Relaxed structures: P63/mmc Ta2AlC(0001) on R-3m RbHoSe2(0001)

7 cells of Ta2AlC(0001) on 4 of RbHoSe2(0001), with [1-540] along [1-210]; the film is strained by +2.9% and +2.9% in the plane and −2.2% along its normal. The learned potential PET-MAD placed the film on the substrate, for up to three pairs of terminations. DFT then relaxed up to 6 Å on each side of the interface, with the rest of the substrate held and the rest of the film rigid, and the same atoms of each slab alone.

The interface (14 Al, 14 C, 12 Ho, 12 Rb, 24 Se and 28 Ta atoms), relaxed in r2SCAN+rVV10:
104
Lattice="-8.3524 0 0 4.1762 -7.2334 0 0 0 51.84" pbc="T T F"
Rb -2.105 -3.631 6.762
Rb -4.193 -0.014 6.762
Se -4.188 -4.83 8.884
Se 0.01 -4.817 8.879
Se -6.276 -1.213 8.884
Se -2.079 -1.201 8.879
Ho 2.1 -6.023 10.445
Ho 0.012 -2.407 10.445
Ho -2.108 -6.039 10.454
Ho -4.196 -2.423 10.454
Se -2.088 -3.617 12.028
Se 2.088 -3.617 12.028
Se -4.176 0 12.028
Se 0 0 12.028
Rb -4.176 -4.822 14.425
Rb 0 -4.822 14.425
Rb -6.264 -1.206 14.425
Rb -2.088 -1.206 14.425
Se -2.088 -6.028 16.822
Se 2.088 -6.028 16.822
Se -4.176 -2.411 16.822
Se 0 -2.411 16.822
Ho -2.088 -3.617 18.374
Ho 2.088 -3.617 18.374
Ho -4.176 0 18.374
Ho 0 0 18.374
Se -4.176 -4.822 19.926
Se 0 -4.822 19.926
Se -6.264 -1.206 19.926
Se -2.088 -1.206 19.926
Rb -2.088 -6.028 22.324
Rb 2.088 -6.028 22.324
Rb -4.176 -2.411 22.324
Rb 0 -2.411 22.324
Se -4.17 -7.226 24.698
Se -6.257 -3.611 24.699
Se -2.096 -3.622 24.706
Se -4.18 -0.002 24.702
Ho -4.201 -4.829 26.293
Ho 0.011 -4.811 26.27
Ho -6.281 -1.207 26.283
Ho -2.078 -1.195 26.27
Se -2.101 -6.018 27.789
Se 2.074 -6.029 27.796
Se -4.186 -2.408 27.788
Se 0.003 -2.401 27.779
Rb -2.057 -3.579 30.043
Rb -4.232 -0.021 30.055
Ta 2.543 -6.433 33.717
Ta -2.813 -5.401 33.728
Ta 0.157 -4.373 33.725
Ta -5.201 -3.329 33.715
Ta -2.226 -2.303 33.74
Ta -7.597 -1.264 33.711
Ta -4.606 -0.234 33.749
C -2.218 -7.129 34.878
C 0.78 -6.088 34.882
C -4.598 -5.058 34.867
C -1.612 -4.029 34.884
C 1.372 -2.99 34.863
C -4.004 -1.966 34.886
C -1.012 -0.92 34.87
Ta -3.99 -6.785 36.101
Ta -1.005 -5.753 36.11
Ta 1.982 -4.718 36.1
Ta -3.394 -3.689 36.107
Ta -0.403 -2.653 36.103
Ta -5.783 -1.621 36.103
Ta -2.791 -0.587 36.109
Al 2.563 -6.438 38.304
Al -2.807 -5.405 38.304
Al 0.176 -4.372 38.304
Al -5.193 -3.338 38.304
Al -2.21 -2.305 38.304
Al -7.58 -1.272 38.304
Al -4.596 -0.238 38.304
Ta -4.001 -6.782 40.492
Ta -1.018 -5.748 40.492
Ta 1.965 -4.715 40.492
Ta -3.405 -3.682 40.492
Ta -0.421 -2.648 40.492
Ta -5.791 -1.615 40.492
Ta -2.808 -0.582 40.492
C -2.21 -7.127 41.715
C 0.773 -6.094 41.715
C -4.597 -5.06 41.715
C -1.614 -4.027 41.715
C 1.369 -2.994 41.715
C -4 -1.96 41.715
C -1.017 -0.927 41.715
Ta 2.562 -6.437 42.93
Ta -2.808 -5.404 42.93
Ta 0.175 -4.371 42.93
Ta -5.194 -3.337 42.93
Ta -2.211 -2.304 42.93
Ta -7.581 -1.27 42.93
Ta -4.598 -0.237 42.93
Al -3.996 -6.785 45.113
Al -1.014 -5.752 45.113
Al 1.97 -4.718 45.113
Al -3.4 -3.685 45.113
Al -0.417 -2.652 45.113
Al -5.786 -1.619 45.113
Al -2.803 -0.585 45.113

The strained slab of P63/mmc Ta2AlC(0001) alone (14 Al, 14 C and 28 Ta atoms), relaxed in r2SCAN+rVV10:
56
Lattice="-8.3524 0 0 4.1762 -7.2334 0 0 0 25.6" pbc="T T F"
Ta 2.55 -6.431 7.123
Ta -2.819 -5.398 7.123
Ta 0.164 -4.364 7.123
Ta -5.206 -3.331 7.123
Ta -2.223 -2.297 7.123
Ta -7.592 -1.264 7.123
Ta -4.609 -0.231 7.123
C -2.211 -7.125 8.264
C 0.772 -6.091 8.264
C -4.597 -5.058 8.264
C -1.614 -4.025 8.264
C 1.369 -2.991 8.264
C -4.001 -1.958 8.264
C -1.018 -0.925 8.264
Ta -3.99 -6.787 9.501
Ta -1.007 -5.754 9.5
Ta 1.976 -4.72 9.501
Ta -3.393 -3.687 9.5
Ta -0.41 -2.654 9.501
Ta -5.779 -1.62 9.501
Ta -2.796 -0.587 9.5
Al 2.56 -6.439 11.7
Al -2.809 -5.406 11.7
Al 0.174 -4.373 11.7
Al -5.195 -3.339 11.7
Al -2.212 -2.306 11.7
Al -7.582 -1.273 11.7
Al -4.599 -0.239 11.7
Ta -4.003 -6.783 13.889
Ta -1.02 -5.749 13.889
Ta 1.963 -4.716 13.889
Ta -3.407 -3.683 13.889
Ta -0.424 -2.649 13.889
Ta -5.793 -1.616 13.889
Ta -2.81 -0.583 13.889
C -2.213 -7.128 15.112
C 0.77 -6.095 15.112
C -4.599 -5.062 15.112
C -1.616 -4.028 15.112
C 1.367 -2.995 15.112
C -4.002 -1.962 15.112
C -1.019 -0.928 15.112
Ta 2.559 -6.438 16.327
Ta -2.81 -5.405 16.327
Ta 0.173 -4.372 16.327
Ta -5.196 -3.338 16.327
Ta -2.213 -2.305 16.327
Ta -7.583 -1.272 16.327
Ta -4.6 -0.238 16.327
Al -3.999 -6.786 18.51
Al -1.016 -5.753 18.51
Al 1.967 -4.72 18.51
Al -3.402 -3.686 18.51
Al -0.419 -2.653 18.51
Al -5.789 -1.62 18.51
Al -2.806 -0.586 18.51

The interface (14 Al, 14 C, 12 Ho, 12 Rb, 24 Se and 28 Ta atoms), relaxed in r2SCAN+rVV10:
104
Lattice="-8.3524 0 0 4.1762 -7.2334 0 0 0 51.2" pbc="T T F"
Rb -2.105 -3.631 6.546
Rb -4.193 -0.014 6.546
Se -4.188 -4.83 8.668
Se 0.01 -4.817 8.662
Se -6.276 -1.213 8.668
Se -2.079 -1.201 8.662
Ho -2.108 -6.039 10.237
Ho 2.1 -6.023 10.228
Ho -4.196 -2.423 10.237
Ho 0.012 -2.407 10.228
Se -2.088 -3.617 11.811
Se 2.088 -3.617 11.811
Se -4.176 0 11.811
Se 0 0 11.811
Rb -4.176 -4.822 14.209
Rb 0 -4.822 14.209
Rb -6.264 -1.206 14.209
Rb -2.088 -1.206 14.209
Se -2.088 -6.028 16.606
Se 2.088 -6.028 16.606
Se -4.176 -2.411 16.606
Se 0 -2.411 16.606
Ho -2.088 -3.617 18.158
Ho 2.088 -3.617 18.158
Ho -4.176 0 18.158
Ho 0 0 18.158
Se -4.176 -4.822 19.71
Se 0 -4.822 19.71
Se -6.264 -1.206 19.71
Se -2.088 -1.206 19.71
Rb -2.088 -6.028 22.107
Rb 2.088 -6.028 22.107
Rb -4.176 -2.411 22.107
Rb 0 -2.411 22.107
Se -4.168 -7.229 24.477
Se -6.257 -3.611 24.477
Se -2.09 -3.619 24.487
Se -4.179 -0.004 24.488
Ho 0.017 -4.81 26.045
Ho -2.071 -1.193 26.047
Ho -4.195 -4.828 26.055
Ho -6.283 -1.212 26.057
Se -2.102 -6.024 27.563
Se 2.092 -6.019 27.572
Se -4.186 -2.412 27.566
Se 0.004 -2.404 27.573
Rb -0.013 -7.223 29.747
Rb -2.088 -3.614 29.763
Al 1.661 -7.005 33.298
Al -3.618 -5.88 33.282
Al -0.753 -5.037 33.251
Al -6.11 -3.786 33.305
Al -3.314 -2.655 33.29
Al -0.095 -1.705 33.326
Al -5.55 -0.688 33.322
Ta -0.166 -6.598 35.502
Ta 2.808 -5.543 35.454
Ta -2.564 -4.495 35.464
Ta 0.414 -3.482 35.459
Ta -4.97 -2.433 35.515
Ta -1.958 -1.42 35.491
Ta -7.332 -0.366 35.505
C -1.947 -6.228 36.698
C 1.044 -5.204 36.684
C -4.337 -4.177 36.69
C -1.346 -3.142 36.694
C -6.74 -2.111 36.707
C -3.734 -1.079 36.712
C -0.761 -0.032 36.695
Ta 1.651 -6.931 37.92
Ta -3.727 -5.895 37.918
Ta -0.737 -4.863 37.909
Ta -6.113 -3.841 37.918
Ta -3.124 -2.803 37.917
Ta -0.145 -1.77 37.919
Ta -5.515 -0.732 37.932
Al -0.151 -6.583 40.093
Al 2.832 -5.55 40.093
Al -2.538 -4.516 40.093
Al 0.445 -3.483 40.093
Al -4.924 -2.45 40.093
Al -1.941 -1.416 40.093
Al -7.311 -0.383 40.093
Ta 1.639 -6.926 42.279
Ta -3.73 -5.893 42.279
Ta -0.747 -4.859 42.279
Ta -6.116 -3.826 42.279
Ta -3.133 -2.793 42.279
Ta -0.15 -1.759 42.279
Ta -5.52 -0.726 42.279
C -1.939 -6.237 43.465
C 1.044 -5.204 43.465
C -4.325 -4.171 43.465
C -1.342 -3.137 43.465
C -6.712 -2.104 43.465
C -3.729 -1.071 43.465
C -0.746 -0.037 43.465
Ta -0.148 -6.585 44.699
Ta 2.835 -5.551 44.699
Ta -2.535 -4.518 44.699
Ta 0.448 -3.485 44.699
Ta -4.921 -2.451 44.699
Ta -1.938 -1.418 44.699
Ta -7.307 -0.385 44.699

The strained slab of P63/mmc Ta2AlC(0001) alone (14 Al, 14 C and 28 Ta atoms), relaxed in r2SCAN+rVV10:
56
Lattice="-8.3524 0 0 4.1762 -7.2334 0 0 0 25.6" pbc="T T F"
Al 1.629 -6.929 7.117
Al -3.74 -5.896 7.117
Al -0.757 -4.862 7.117
Al -6.126 -3.829 7.117
Al -3.143 -2.796 7.117
Al -0.16 -1.762 7.117
Al -5.53 -0.729 7.117
Ta -0.188 -6.583 9.293
Ta 2.795 -5.55 9.293
Ta -2.574 -4.516 9.293
Ta 0.409 -3.483 9.293
Ta -4.961 -2.45 9.293
Ta -1.978 -1.416 9.293
Ta -7.347 -0.383 9.293
C -1.959 -6.246 10.509
C 1.023 -5.212 10.509
C -4.346 -4.179 10.509
C -1.363 -3.146 10.509
C -6.732 -2.112 10.509
C -3.749 -1.079 10.509
C -0.766 -0.045 10.509
Ta 1.637 -6.939 11.73
Ta -3.733 -5.906 11.73
Ta -0.75 -4.873 11.73
Ta -6.119 -3.84 11.73
Ta -3.136 -2.806 11.73
Ta -0.153 -1.773 11.73
Ta -5.522 -0.74 11.73
Al -0.163 -6.589 13.902
Al 2.82 -5.555 13.902
Al -2.549 -4.522 13.902
Al 0.434 -3.489 13.902
Al -4.935 -2.455 13.902
Al -1.952 -1.422 13.902
Al -7.322 -0.389 13.902
Ta 1.628 -6.932 16.088
Ta -3.741 -5.898 16.088
Ta -0.758 -4.865 16.088
Ta -6.128 -3.832 16.088
Ta -3.145 -2.798 16.088
Ta -0.162 -1.765 16.088
Ta -5.531 -0.731 16.088
C -1.95 -6.243 17.274
C 1.033 -5.209 17.274
C -4.337 -4.176 17.274
C -1.353 -3.143 17.274
C -6.723 -2.109 17.274
C -3.74 -1.076 17.274
C -0.757 -0.043 17.274
Ta -0.159 -6.59 18.509
Ta 2.824 -5.557 18.509
Ta -2.546 -4.524 18.509
Ta 0.437 -3.49 18.509
Ta -4.932 -2.457 18.509
Ta -1.949 -1.424 18.509
Ta -7.319 -0.39 18.509
